Relaxed structures from a DFT study of an O vacancy holding one H in amorphous In-Ga oxide (In:Ga = 1:1)

They can include metastable forms and reference structures, such as a clean host or a free molecule. Learned potentials proposed many of the starting structures, and made any amorphous part.

A periodic cell (Ga36HIn36O107, charge +1), relaxed in r2SCAN:
180
Lattice="13.3057 0 0 0 13.3057 0 0 0 13.3057" pbc="T T T"
O 2.428 2.632 0.002
In 11.006 12.901 0.003
In 8.732 6.208 0.108
O 11.744 10.776 0.14
O 10.252 7.688 0.311
In 0.535 1.632 0.543
O 2.204 5.827 0.463
O 5.264 2.684 0.557
O 8.031 4.195 0.736
In 5.944 8.317 0.755
Ga 11.829 4.112 0.867
O 6.619 6.295 0.856
O 6.045 10.405 0.866
Ga 9.165 2.773 1.071
In 2.833 7.612 1.094
Ga 7.908 0.011 1.321
O 12.609 5.714 1.322
O 1.533 9.203 1.305
Ga 2.197 10.955 1.268
Ga 3.594 2.78 1.445
O 9.484 12.444 1.429
O 12.083 0.587 1.472
O 9.355 9.616 1.813
In 12.737 9.832 1.818
O 0.003 3.226 1.942
O 8.035 1.7 1.997
O 10.542 3.524 1.998
In 1.186 5.017 2.03
O 1.253 0.737 2.337
O 4.449 8.045 2.34
O 0.677 11.389 2.272
O 9.192 6.266 2.387
O 3.469 11.738 2.396
O 6.513 12.97 2.437
O 4.046 1.315 2.488
Ga 9.877 7.981 2.518
In 7.144 5.284 2.64
O 11.782 8.183 2.612
O 2.859 3.919 2.663
Ga 9.725 11.169 2.727
Ga 12.926 12.799 2.662
In 6.072 1.811 2.806
In 5.528 11.171 2.838
O 5.588 3.896 3.049
Ga 2.826 0.078 3.116
O 11.502 11.323 3.253
O 1.079 6.681 3.387
In 13.127 2.12 3.721
O 6.257 9.326 3.675
O 8.26 3.877 3.754
In 10.156 4.636 3.812
Ga 12.626 7.086 3.839
Ga 4.072 4.353 3.998
O 8.383 11.282 3.975
Ga 5.08 7.777 4.083
O 11.994 5.42 4.194
O 6.549 6.607 4.247
O 12.663 0.17 4.346
O 9.298 8.451 4.29
O 3.758 6.14 4.395
Ga 7.807 9.585 4.598
O 6.777 1.529 4.768
O 11.439 2.917 4.833
O 2.433 0.283 4.865
O 5.748 12.034 4.862
O 1.024 3.234 4.959
Ga 2.109 6.695 4.953
In 7.647 12.979 4.99
Ga 11.536 12.029 5.122
Ga 7.627 3.062 5.269
O 12.122 7.954 5.421
O 10.063 13.235 5.383
O 3.999 3.25 5.46
O 1.59 8.418 5.524
O 9.09 5.645 5.63
Ga 10.469 8.69 5.729
Ga 10.579 1.633 5.848
Ga 7.28 5.992 5.809
O 4.476 8.346 5.778
O 10.529 10.512 5.807
In 12.911 4.44 5.893
O 3.013 11.097 5.975
In 2.404 2.051 6.09
O 6.596 4.297 6.157
Ga 2.98 9.347 6.225
O 9.007 2.526 6.325
O 1.058 5.959 6.272
O 7.826 9.734 6.409
O 12.794 11.729 6.438
In 4.636 12.266 6.519
In 1.436 12.474 6.5
O 0.77 1.133 7.08
In 0.176 7.815 7.051
O 7.838 12.83 7.092
In 4.845 3.95 7.246
O 11.605 5.509 7.219
Ga 9.85 5.972 7.246
In 9.248 11.312 7.212
O 3.248 0.257 7.338
O 9.74 7.844 7.288
O 6.858 6.877 7.4
O 11.239 2.003 7.583
O 3.781 5.703 7.633
In 4.662 7.517 7.807
O 0.236 3.889 7.983
Ga 7.66 8.699 7.956
O 2.846 8.762 8.033
O 3.089 3.01 8.1
Ga 13.003 2.089 8.161
O 12.286 9.131 8.224
Ga 12.536 11.043 8.232
O 1.149 11.118 8.231
In 9.434 2.773 8.361
O 5.561 11.9 8.383
O 5.837 9.061 8.459
In 2.109 4.884 8.62
O 9.078 4.896 8.607
O 10.833 11.78 8.556
Ga 6.928 13.248 8.672
O 5.473 1.21 8.794
Ga 12.336 5.406 8.907
O 0.564 6.51 8.878
O 8.847 10.013 8.855
O 5.985 4.178 9.037
O 7.888 1.685 9.13
In 3.403 1.171 9.201
In 10.446 8.484 9.261
Ga 2.071 9.947 9.252
In 7.236 5.794 9.426
Ga 5.269 10.48 9.47
O 8.189 7.72 9.635
Ga 6.305 2.547 9.732
O 13.019 1.387 9.844
O 11.03 6.534 9.806
O 12.103 4.139 10.241
O 3.531 10.64 10.168
O 7.757 12.646 10.233
O 2.88 6.566 10.283
In 9.646 11.491 10.313
O 12.932 11.591 10.303
O 9.864 2.77 10.469
O 5.747 6.99 10.475
Ga 1.212 7.227 10.518
O 2.261 13.238 10.521
O 1.053 9.043 10.563
O 1.793 3.961 10.673
Ga 0.417 13.186 10.672
In 10.046 4.887 10.791
O 4.146 2.159 10.969
Ga 6.991 8.316 10.956
O 10.784 9.585 11.037
O 6.24 9.999 10.954
In 8.563 1.1 11.316
In 11.572 1.903 11.306
O 10.44 13.255 11.284
Ga 0.194 4.389 11.439
O 8.015 5.32 11.448
O 6.83 2.484 11.518
Ga 4.241 6.592 11.504
Ga 3.167 11.913 11.514
O 0.163 6.222 11.659
In 12.79 10.083 11.66
Ga 3.183 3.505 11.798
O 4.51 4.809 12.028
O 4.832 12.524 11.975
O 8.763 11.168 12.233
O 13.004 0.468 12.3
In 5.352 1.156 12.434
In 6.681 11.427 12.396
O 7.734 8.254 12.649
O 12.728 3.233 12.687
In 6.412 4.274 12.735
O 10.676 5.161 12.794
O 4.258 7.871 12.819
O 2.021 11.436 12.822
O 7.223 0.153 12.913
H 12.897 8.554 12.876
O 9.879 1.745 13.017
In 9.618 9.529 12.982
In 12.063 6.888 13.053

A periodic cell (Ga36HIn36O107, charge +1), relaxed in HSE06:
180
Lattice="13.3057 0 0 0 13.3057 0 0 0 13.3057" pbc="T T T"
O 2.413 2.647 0.031
In 11.022 12.876 0.014
In 8.721 6.199 0.108
O 11.766 10.771 0.128
O 10.236 7.678 0.295
O 5.252 2.654 0.534
O 2.195 5.872 0.476
In 0.532 1.637 0.556
O 8.009 4.198 0.723
In 5.942 8.308 0.756
Ga 11.823 4.11 0.862
O 6.645 6.319 0.885
O 6.043 10.387 0.882
Ga 9.151 2.78 1.055
In 2.842 7.641 1.094
Ga 7.902 0.019 1.294
O 12.608 5.706 1.302
O 1.551 9.226 1.309
Ga 2.201 10.982 1.287
O 9.473 12.443 1.41
O 12.09 0.571 1.458
Ga 3.602 2.778 1.453
O 9.373 9.621 1.801
In 12.753 9.825 1.79
O 0.001 3.231 1.947
O 8.017 1.705 1.969
O 10.524 3.537 1.978
In 1.185 5.029 2.011
O 1.246 0.739 2.343
O 4.456 8.041 2.342
O 0.661 11.389 2.27
O 9.198 6.275 2.39
O 3.465 11.752 2.43
O 6.484 12.975 2.376
O 4.04 1.339 2.53
Ga 9.88 7.988 2.515
O 2.859 3.94 2.649
In 7.129 5.285 2.644
O 11.787 8.196 2.6
Ga 9.723 11.178 2.716
Ga 12.913 12.797 2.671
In 6.073 1.796 2.812
In 5.532 11.191 2.847
O 5.58 3.885 3.045
Ga 2.817 0.095 3.136
O 11.489 11.344 3.26
O 1.061 6.681 3.379
In 13.134 2.128 3.722
O 6.241 9.356 3.705
O 8.258 3.901 3.753
In 10.15 4.65 3.79
Ga 12.614 7.092 3.836
Ga 4.064 4.356 3.992
O 8.383 11.297 3.968
Ga 5.079 7.787 4.083
O 11.968 5.438 4.201
O 6.536 6.606 4.248
O 12.644 0.195 4.337
O 9.296 8.477 4.281
O 3.741 6.14 4.402
Ga 7.805 9.605 4.602
O 6.83 1.525 4.746
O 11.441 2.93 4.809
O 2.401 0.295 4.88
Ga 2.091 6.706 4.938
O 5.771 12.076 4.865
O 1.001 3.209 4.998
In 7.685 12.983 5.022
Ga 11.527 12.046 5.126
Ga 7.639 3.073 5.266
O 12.109 7.969 5.409
O 10.062 13.261 5.369
O 3.974 3.276 5.471
O 1.587 8.424 5.539
O 9.076 5.646 5.64
Ga 10.457 8.699 5.727
Ga 10.585 1.655 5.828
Ga 7.273 5.988 5.807
O 4.457 8.351 5.771
O 10.531 10.523 5.823
In 12.901 4.446 5.887
O 3.023 11.108 5.994
In 2.41 2.05 6.107
O 6.579 4.293 6.137
O 1.01 5.983 6.234
Ga 2.97 9.358 6.234
O 9.02 2.546 6.321
O 7.842 9.716 6.416
O 12.795 11.764 6.44
In 4.654 12.256 6.52
In 1.449 12.482 6.523
In 0.156 7.811 7.032
O 7.87 12.802 7.102
O 0.826 1.127 7.155
In 4.831 3.989 7.237
O 11.594 5.474 7.222
Ga 9.847 5.963 7.25
In 9.256 11.279 7.242
O 3.297 0.269 7.333
O 9.753 7.834 7.285
O 6.842 6.87 7.395
O 11.261 2.02 7.557
O 3.766 5.715 7.671
In 4.659 7.524 7.775
O 0.258 3.895 7.989
Ga 7.652 8.685 7.963
O 2.873 8.781 8.039
O 3.12 3.016 8.12
Ga 13.013 2.098 8.173
O 12.287 9.121 8.213
Ga 12.538 11.035 8.214
O 1.144 11.093 8.213
In 9.466 2.774 8.352
O 5.593 11.869 8.363
O 5.835 9.039 8.474
O 9.072 4.885 8.609
O 10.837 11.745 8.577
In 2.118 4.866 8.671
Ga 6.951 13.226 8.673
O 5.497 1.158 8.878
Ga 12.341 5.409 8.901
O 0.57 6.506 8.872
O 8.855 9.986 8.865
O 6.002 4.166 9.011
O 7.915 1.688 9.088
In 3.422 1.172 9.201
In 10.45 8.476 9.252
Ga 2.069 9.946 9.257
In 7.232 5.788 9.432
Ga 5.263 10.471 9.466
O 8.168 7.707 9.629
Ga 6.359 2.542 9.693
O 12.989 1.382 9.85
O 11.014 6.527 9.783
O 12.1 4.15 10.233
O 3.528 10.652 10.161
O 7.823 12.658 10.206
O 2.864 6.548 10.319
In 9.652 11.476 10.327
O 12.967 11.589 10.312
O 9.883 2.754 10.457
O 5.749 6.965 10.497
Ga 1.201 7.221 10.519
O 2.266 13.234 10.5
O 1.046 9.036 10.56
O 1.786 3.964 10.702
Ga 0.424 13.197 10.676
In 10.047 4.877 10.783
Ga 6.974 8.31 10.95
O 4.106 2.133 10.998
O 10.779 9.57 11.033
O 6.233 9.999 10.951
In 8.579 1.088 11.309
In 11.568 1.886 11.327
O 10.449 13.229 11.321
Ga 0.176 4.392 11.441
O 8.017 5.301 11.443
O 6.835 2.469 11.489
Ga 4.24 6.576 11.518
Ga 3.176 11.926 11.511
In 12.768 10.073 11.636
O 0.139 6.225 11.653
Ga 3.176 3.489 11.82
O 4.513 4.793 12.046
O 4.847 12.516 11.97
O 8.734 11.124 12.215
O 13.024 0.489 12.303
In 5.365 1.145 12.401
In 6.663 11.4 12.421
O 7.719 8.246 12.639
O 12.715 3.236 12.688
In 6.415 4.236 12.71
O 10.662 5.165 12.78
O 4.268 7.858 12.828
O 7.23 0.134 12.881
H 12.888 8.55 12.88
O 2.07 11.473 12.85
O 9.862 1.758 13.001
In 9.589 9.504 12.974
In 12.047 6.882 13.052

A periodic cell (Ga36HIn36O107, net moment 1 μB), relaxed in r2SCAN:
180
Lattice="13.3057 0 0 0 13.3057 0 0 0 13.3057" pbc="T T T"
O 2.426 2.638 0.005
In 8.752 6.238 0.102
O 10.25 7.735 0.313
In 0.516 1.641 0.55
O 2.199 5.805 0.469
O 5.265 2.694 0.553
O 8.055 4.187 0.725
In 6.001 8.309 0.729
O 6.622 6.25 0.82
Ga 11.807 4.141 0.857
O 6.01 10.406 0.863
Ga 9.165 2.759 1.065
In 2.946 7.539 1.109
Ga 2.206 10.954 1.212
Ga 7.907 13.298 1.332
Ga 3.596 2.773 1.443
O 12.617 5.71 1.363
O 9.488 12.444 1.439
O 12.06 0.613 1.472
O 1.813 9.177 1.591
O 9.303 9.623 1.832
O 13.299 3.225 1.947
O 8.036 1.69 1.997
O 10.54 3.515 1.993
In 1.189 4.988 2.045
O 0.624 11.398 2.09
O 1.255 0.749 2.322
O 4.583 7.913 2.327
O 9.184 6.271 2.376
O 3.458 11.766 2.36
O 4.059 1.317 2.487
Ga 9.901 7.994 2.495
O 6.527 12.963 2.473
In 7.16 5.29 2.63
O 11.796 8.105 2.605
Ga 12.822 12.723 2.613
O 2.877 3.914 2.668
Ga 9.77 11.156 2.721
In 6.08 1.82 2.806
In 5.505 11.171 2.828
In 0.082 9.58 2.919
Ga 2.812 0.088 3.097
O 5.6 3.904 3.055
O 11.512 11.339 3.33
O 1.045 6.632 3.418
In 13.145 2.068 3.703
O 6.255 9.345 3.692
O 8.242 3.858 3.762
In 10.143 4.574 3.826
Ga 12.553 6.967 3.842
Ga 4.085 4.351 4.004
O 8.424 11.289 3.987
Ga 5.121 7.771 4.098
O 11.986 5.31 4.214
O 12.712 0.121 4.321
O 6.573 6.592 4.261
O 9.305 8.446 4.284
O 3.754 6.131 4.407
Ga 7.828 9.594 4.581
O 6.767 1.522 4.777
O 11.451 2.852 4.832
O 2.469 0.274 4.863
O 1.037 3.213 4.941
O 5.723 12.022 4.856
Ga 2.101 6.677 4.959
In 7.618 12.959 4.97
Ga 11.544 12.037 5.152
Ga 7.62 3.049 5.287
O 12.097 7.884 5.431
O 10.077 13.218 5.446
O 4.01 3.249 5.469
O 1.584 8.424 5.497
O 9.104 5.631 5.634
Ga 10.461 8.677 5.731
Ga 7.298 5.979 5.822
O 4.476 8.332 5.778
O 10.557 10.492 5.834
Ga 10.581 1.619 5.881
In 12.931 4.392 5.907
O 3.007 11.083 5.953
In 2.414 2.045 6.085
O 6.6 4.289 6.176
Ga 2.985 9.334 6.227
O 9.012 2.53 6.335
O 1.053 5.955 6.286
O 7.841 9.737 6.394
O 12.8 11.737 6.462
In 4.619 12.267 6.511
In 1.437 12.472 6.492
O 0.759 1.136 7.048
In 0.176 7.811 7.051
O 7.816 12.828 7.076
O 11.598 5.441 7.213
In 9.258 11.329 7.2
O 3.236 0.258 7.345
In 4.843 3.949 7.262
Ga 9.862 5.968 7.254
O 9.738 7.835 7.291
O 6.861 6.879 7.399
O 11.242 2.014 7.608
O 3.784 5.703 7.652
In 4.678 7.513 7.818
Ga 7.67 8.713 7.948
O 0.256 3.882 7.992
O 2.839 8.736 8.024
O 3.083 3.014 8.111
Ga 13.015 2.086 8.155
O 12.297 9.131 8.207
O 1.171 11.095 8.206
Ga 12.55 11.044 8.26
In 9.437 2.8 8.373
O 5.84 9.088 8.413
O 5.537 11.925 8.382
O 9.058 4.903 8.596
O 10.837 11.781 8.556
In 2.116 4.897 8.656
Ga 6.922 13.258 8.66
O 5.474 1.239 8.777
O 8.84 10.028 8.838
Ga 12.34 5.388 8.898
O 0.556 6.505 8.893
O 5.981 4.191 9.05
O 7.893 1.697 9.126
In 3.409 1.177 9.206
Ga 2.065 9.926 9.249
In 10.456 8.494 9.257
In 7.247 5.805 9.424
Ga 5.277 10.484 9.451
O 8.191 7.735 9.63
Ga 6.314 2.559 9.734
O 11.014 6.518 9.743
O 13.046 1.403 9.836
O 3.537 10.631 10.139
O 7.733 12.655 10.222
O 12.117 4.149 10.258
O 2.854 6.578 10.293
In 9.649 11.489 10.312
O 12.964 11.601 10.271
O 5.737 7.015 10.425
O 9.858 2.814 10.478
Ga 1.18 7.246 10.539
O 2.269 13.24 10.523
O 1.038 9.06 10.563
O 1.781 3.991 10.704
Ga 0.422 13.198 10.666
In 10.066 4.922 10.816
O 6.218 9.991 10.945
O 4.14 2.164 10.976
Ga 7.007 8.323 10.962
O 10.811 9.59 10.994
O 10.421 0.002 11.213
In 8.556 1.104 11.301
In 11.579 1.931 11.274
O 8.023 5.338 11.443
O 6.829 2.488 11.52
Ga 0.184 4.44 11.479
Ga 4.251 6.597 11.471
Ga 3.166 11.892 11.486
O 0.127 6.268 11.698
In 12.8 10.164 11.731
Ga 3.181 3.516 11.808
O 4.518 4.817 12.009
O 4.811 12.524 11.989
O 8.716 11.136 12.189
O 13.005 0.497 12.284
In 5.353 1.159 12.435
In 6.665 11.416 12.393
O 12.717 3.252 12.695
In 6.422 4.297 12.745
O 7.726 8.244 12.654
O 2.003 11.321 12.747
O 10.699 5.213 12.815
O 4.294 7.857 12.802
O 7.212 0.146 12.925
H 12.972 8.634 12.914
O 9.873 1.734 13.009
In 9.777 9.654 13.03
In 12.128 7.013 13.192
O 11.572 10.931 13.262
In 10.983 12.949 13.269

A periodic cell (Ga36HIn36O107, net moment 1 μB), relaxed in HSE06:
180
Lattice="13.3057 0 0 0 13.3057 0 0 0 13.3057" pbc="T T T"
O 2.413 2.648 0.029
In 8.733 6.243 0.095
O 10.235 7.736 0.268
O 5.252 2.667 0.539
O 2.197 5.843 0.487
In 0.513 1.647 0.562
O 8.047 4.189 0.71
In 5.992 8.288 0.717
Ga 11.8 4.146 0.845
O 6.612 6.233 0.827
O 6.007 10.382 0.877
Ga 9.156 2.767 1.051
In 2.959 7.562 1.105
Ga 2.213 10.987 1.226
Ga 7.9 0.004 1.303
O 12.622 5.707 1.331
O 9.472 12.441 1.416
O 12.072 0.594 1.462
Ga 3.598 2.77 1.452
O 1.843 9.201 1.571
O 9.331 9.632 1.829
O 8.02 1.696 1.971
O 13.298 3.233 1.951
O 10.529 3.527 1.975
In 1.187 5.002 2.029
O 0.625 11.395 2.115
O 1.253 0.756 2.325
O 4.593 7.909 2.325
O 9.162 6.293 2.356
O 3.461 11.784 2.388
O 6.487 12.972 2.396
O 4.049 1.344 2.535
Ga 9.89 8 2.506
In 7.149 5.29 2.627
O 11.777 8.093 2.605
Ga 12.815 12.718 2.628
O 2.875 3.934 2.656
Ga 9.761 11.173 2.718
In 6.079 1.803 2.81
In 5.512 11.191 2.831
In 0.121 9.55 2.897
Ga 2.803 0.104 3.117
O 5.598 3.89 3.058
O 11.486 11.378 3.341
O 1.025 6.626 3.419
In 13.143 2.077 3.699
O 6.234 9.377 3.725
O 8.245 3.881 3.76
In 10.146 4.566 3.814
Ga 12.539 6.976 3.851
Ga 4.078 4.353 3.998
O 8.409 11.308 3.979
Ga 5.122 7.779 4.095
O 11.961 5.325 4.227
O 12.694 0.149 4.315
O 6.562 6.591 4.257
O 9.29 8.47 4.286
O 3.736 6.129 4.412
Ga 7.818 9.617 4.591
O 6.821 1.518 4.752
O 11.438 2.863 4.806
O 2.433 0.281 4.878
O 5.749 12.071 4.857
O 1.005 3.18 4.983
Ga 2.085 6.682 4.952
In 7.659 12.967 5.013
Ga 11.535 12.059 5.159
Ga 7.628 3.062 5.281
O 12.076 7.889 5.435
O 10.071 13.246 5.432
O 3.982 3.272 5.479
O 1.585 8.421 5.525
O 9.092 5.629 5.642
Ga 10.445 8.688 5.733
Ga 7.293 5.977 5.815
O 4.462 8.332 5.771
O 10.555 10.504 5.847
Ga 10.578 1.641 5.865
In 12.923 4.4 5.907
O 3.021 11.089 5.971
In 2.418 2.04 6.099
O 6.58 4.289 6.151
Ga 2.98 9.341 6.24
O 9.015 2.547 6.336
O 1.011 5.972 6.258
O 7.852 9.727 6.405
O 12.799 11.776 6.468
In 4.64 12.252 6.512
In 1.453 12.475 6.516
In 0.154 7.806 7.037
O 0.821 1.126 7.132
O 7.853 12.807 7.094
O 11.585 5.409 7.222
In 9.266 11.298 7.234
O 3.288 0.265 7.338
In 4.83 3.985 7.251
Ga 9.858 5.96 7.256
O 9.744 7.826 7.291
O 6.85 6.871 7.391
O 11.26 2.034 7.583
O 3.771 5.714 7.683
In 4.681 7.516 7.788
O 0.274 3.887 7.997
Ga 7.667 8.698 7.956
O 2.881 8.758 8.036
O 3.113 3.02 8.129
Ga 13.023 2.095 8.165
O 12.295 9.123 8.198
Ga 12.553 11.038 8.246
O 1.168 11.062 8.181
In 9.462 2.803 8.369
O 5.843 9.066 8.43
O 5.572 11.891 8.36
O 9.054 4.893 8.597
O 10.841 11.752 8.577
In 2.123 4.881 8.699
Ga 6.943 13.236 8.667
O 8.85 10 8.848
O 5.5 1.188 8.857
Ga 12.342 5.393 8.896
O 0.559 6.503 8.887
O 6.002 4.176 9.02
O 7.92 1.7 9.105
In 3.429 1.179 9.202
In 10.458 8.484 9.249
Ga 2.072 9.928 9.253
In 7.245 5.796 9.43
Ga 5.275 10.472 9.449
O 8.17 7.721 9.628
Ga 6.358 2.556 9.709
O 11 6.513 9.731
O 13.013 1.398 9.841
O 3.537 10.654 10.132
O 7.793 12.659 10.201
O 12.117 4.161 10.254
O 2.837 6.553 10.319
In 9.651 11.474 10.327
O 13.006 11.602 10.268
O 5.736 6.988 10.437
O 9.88 2.804 10.47
Ga 1.173 7.242 10.537
O 2.274 13.244 10.5
O 1.043 9.054 10.557
O 1.777 3.986 10.726
Ga 0.43 13.212 10.669
In 10.066 4.915 10.814
O 6.208 9.986 10.947
O 4.111 2.138 11
Ga 6.989 8.312 10.96
O 10.813 9.585 10.976
O 10.423 13.29 11.243
In 8.57 1.097 11.292
In 11.577 1.921 11.292
O 8.027 5.323 11.436
O 6.836 2.483 11.503
Ga 0.173 4.442 11.479
Ga 4.248 6.575 11.476
Ga 3.179 11.915 11.483
O 0.114 6.269 11.693
In 12.777 10.153 11.692
Ga 3.177 3.495 11.824
O 4.517 4.798 12.018
O 4.83 12.521 11.988
O 8.686 11.073 12.168
O 13.021 0.519 12.286
In 5.373 1.153 12.409
In 6.652 11.385 12.421
O 12.707 3.255 12.694
In 6.418 4.28 12.744
O 7.688 8.21 12.653
O 10.685 5.215 12.804
O 4.297 7.841 12.799
O 2.047 11.374 12.772
O 7.226 0.127 12.888
H 12.956 8.63 12.891
O 9.867 1.74 13.001
In 9.799 9.663 13.038
In 12.106 7.007 13.177
O 11.571 10.936 13.225
In 10.991 12.946 13.277

A periodic cell (Ga36HIn36O107, charge -1), relaxed in r2SCAN:
180
Lattice="13.3057 0 0 0 13.3057 0 0 0 13.3057" pbc="T T T"
O 2.414 2.628 0.015
In 10.938 12.853 0.01
In 8.82 6.151 0.121
O 11.493 10.77 0.128
O 2.104 5.878 0.447
In 0.542 1.544 0.545
O 5.252 2.644 0.577
In 6.02 8.324 0.746
O 7.99 4.145 0.796
Ga 11.761 4.101 0.801
O 6.665 6.271 0.834
O 6.02 10.433 0.879
Ga 9.172 2.758 1.081
In 2.952 7.572 1.069
O 1.916 9.31 1.194
Ga 7.876 0.006 1.344
O 12.562 5.664 1.294
In 12.974 9.574 1.321
Ga 2.308 11.092 1.338
O 9.404 12.377 1.417
O 12.082 0.511 1.451
Ga 3.571 2.77 1.455
O 9.289 9.495 1.808
O 0.013 3.177 1.923
O 8.061 1.678 2.049
O 10.562 3.46 2.031
In 1.127 5.008 2.025
O 0.577 11.269 2.097
O 1.247 0.669 2.345
O 4.568 7.924 2.325
O 9.223 6.278 2.371
O 6.435 13.008 2.41
O 4.018 1.386 2.595
O 2.867 3.987 2.625
In 7.154 5.289 2.634
Ga 12.808 12.628 2.646
Ga 9.861 7.977 2.684
O 11.717 8.215 2.684
Ga 9.714 11.083 2.678
O 3.463 11.735 2.662
In 6.073 1.838 2.807
In 5.532 11.19 2.879
O 5.59 3.917 3.07
Ga 2.817 0.115 3.179
O 11.404 11.384 3.32
O 1.05 6.71 3.37
In 13.155 2.04 3.678
O 6.239 9.34 3.709
O 8.267 3.898 3.773
In 10.189 4.593 3.81
Ga 12.592 7.118 3.852
O 8.363 11.276 3.942
Ga 4.057 4.367 3.994
Ga 5.104 7.763 4.098
O 12.004 5.424 4.184
O 12.659 0.126 4.313
O 6.573 6.601 4.259
O 3.744 6.152 4.406
O 9.244 8.448 4.397
Ga 7.775 9.624 4.644
O 6.786 1.545 4.773
O 11.46 2.898 4.814
O 2.359 0.323 4.907
Ga 2.087 6.721 4.931
O 5.816 12.047 4.895
O 1.013 3.191 4.951
In 7.705 13.01 4.992
Ga 11.477 12.047 5.128
Ga 7.63 3.078 5.281
O 10.01 13.275 5.38
O 3.976 3.274 5.466
O 12.104 7.934 5.472
O 1.61 8.444 5.54
O 9.104 5.642 5.65
Ga 10.577 1.656 5.845
Ga 7.305 5.997 5.823
O 4.497 8.336 5.787
Ga 10.476 8.71 5.792
O 10.487 10.529 5.84
In 12.924 4.433 5.858
O 3.067 11.106 5.953
In 2.394 2.063 6.126
O 6.595 4.306 6.17
O 1.032 5.983 6.239
Ga 3.016 9.359 6.24
O 9.011 2.546 6.337
O 7.768 9.761 6.452
O 12.749 11.821 6.456
In 4.69 12.253 6.543
In 1.449 12.457 6.505
In 0.195 7.856 7.063
O 7.787 12.84 7.103
O 0.817 1.113 7.177
In 4.84 3.958 7.248
O 11.571 5.399 7.194
In 9.179 11.304 7.242
O 3.287 0.248 7.332
Ga 9.851 5.964 7.281
O 9.71 7.837 7.309
O 6.856 6.882 7.409
O 11.25 1.998 7.576
O 3.773 5.703 7.65
In 4.685 7.508 7.828
O 0.264 3.893 7.967
Ga 7.647 8.697 7.994
O 2.912 8.761 8.04
O 3.096 3.011 8.117
O 1.164 10.981 8.091
Ga 13.005 2.108 8.169
O 12.226 9.164 8.154
Ga 12.499 11.088 8.205
In 9.453 2.769 8.379
O 5.537 11.9 8.438
O 5.826 9.081 8.478
O 10.754 11.819 8.517
O 9.042 4.867 8.602
In 2.118 4.881 8.664
Ga 6.911 13.252 8.701
O 5.48 1.237 8.78
O 0.552 6.495 8.85
Ga 12.336 5.375 8.867
O 8.825 9.992 8.882
O 5.961 4.185 9.047
O 7.889 1.696 9.136
In 3.418 1.159 9.195
Ga 2.073 9.928 9.238
In 10.454 8.481 9.266
In 7.248 5.777 9.439
Ga 5.234 10.477 9.522
Ga 6.315 2.56 9.734
O 10.975 6.492 9.679
O 8.182 7.705 9.659
O 13.027 1.475 9.87
O 12.895 11.708 10.048
O 12.104 4.16 10.24
O 3.484 10.622 10.24
O 7.776 12.654 10.233
O 2.852 6.551 10.292
In 9.651 11.494 10.307
O 5.727 6.98 10.42
O 0.975 8.999 10.422
O 9.878 2.756 10.473
Ga 1.17 7.21 10.504
O 2.255 13.21 10.464
Ga 0.41 13.23 10.603
O 1.765 3.996 10.709
In 10.07 4.895 10.823
O 4.114 2.153 10.976
Ga 6.982 8.293 10.978
O 10.869 9.653 10.951
O 6.2 9.961 10.986
In 8.564 1.103 11.32
In 11.568 1.892 11.35
O 10.434 13.255 11.278
O 7.992 5.296 11.445
O 6.817 2.486 11.523
Ga 0.155 4.433 11.479
Ga 4.248 6.565 11.473
Ga 3.241 11.998 11.53
In 12.798 10.255 11.552
O 4.994 12.572 11.648
O 0.075 6.273 11.655
Ga 3.156 3.493 11.811
O 4.497 4.792 12.046
O 8.752 11.077 12.189
O 13.017 0.421 12.266
In 5.353 1.141 12.421
In 6.706 11.417 12.384
H 0.836 10.802 12.496
O 12.75 3.198 12.68
O 7.718 8.258 12.663
In 6.42 4.288 12.751
O 4.346 7.822 12.793
O 7.228 0.15 12.925
O 10.503 4.842 12.851
O 9.857 1.692 13.041
In 9.705 9.482 12.975
O 10.344 7.551 13.182
O 2.622 12.13 13.201
In 12.418 7.238 13.296
